Relaxed structures: GdSiO

In GdSiO, every Gd atom was replaced by La or Nd. Each began in the structure of GdSiO, and the atoms and the lattice relaxed within its symmetry.

GdSiO (C2/m), spin-polarized, relaxed in r2SCAN:
{"group": "C2/m", "cell": {"a": 6.621, "b": 3.824, "c": 8.726, "beta": 104.65}, "sites": [["Gd", "4i", 0.2245, 0, 0.6732], ["O", "4i", 0.1315, 0, 0.3945], ["Si", "4i", 0.1477, 0.5, 0.9431]]}

LaSiO (C2/m), relaxed in PBEsol:
{"group": "C2/m", "cell": {"a": 6.821, "b": 3.94, "c": 9.068, "beta": 104.52}, "sites": [["La", "4i", 0.2252, 0, 0.6757], ["O", "4i", 0.1318, 0, 0.3951], ["Si", "4i", 0.1486, 0.5, 0.9457]]}

LaSiO (C2/m), relaxed in r2SCAN:
{"group": "C2/m", "cell": {"a": 6.872, "b": 3.969, "c": 9.192, "beta": 104.43}, "sites": [["La", "4i", 0.2251, 0, 0.6754], ["O", "4i", 0.1319, 0, 0.3955], ["Si", "4i", 0.1491, 0.5, 0.9472]]}

NdSiO (C2/m), spin-polarized, not the ground state, relaxed in r2SCAN:
{"group": "C2/m", "cell": {"a": 6.714, "b": 3.877, "c": 8.969, "beta": 104.46}, "sites": [["Nd", "4i", 0.225, 0, 0.6746], ["O", "4i", 0.1314, 0, 0.3945], ["Si", "4i", 0.1488, 0.5, 0.9465]]}

LaSiO (C2/m), held on the lattice of GdSiO, relaxed in PBEsol:
{"group": "C2/m", "cell": {"a": 6.574, "b": 3.798, "c": 8.62, "beta": 104.72}, "sites": [["La", "4i", 0.2268, 0, 0.6803], ["O", "4i", 0.1312, 0, 0.3934], ["Si", "4i", 0.1479, 0.5, 0.9436]]}

LaSiO (C2/m), held on the lattice of GdSiO, relaxed in r2SCAN:
{"group": "C2/m", "cell": {"a": 6.621, "b": 3.824, "c": 8.726, "beta": 104.65}, "sites": [["La", "4i", 0.2266, 0, 0.6799], ["O", "4i", 0.1313, 0, 0.3938], ["Si", "4i", 0.1485, 0.5, 0.9453]]}
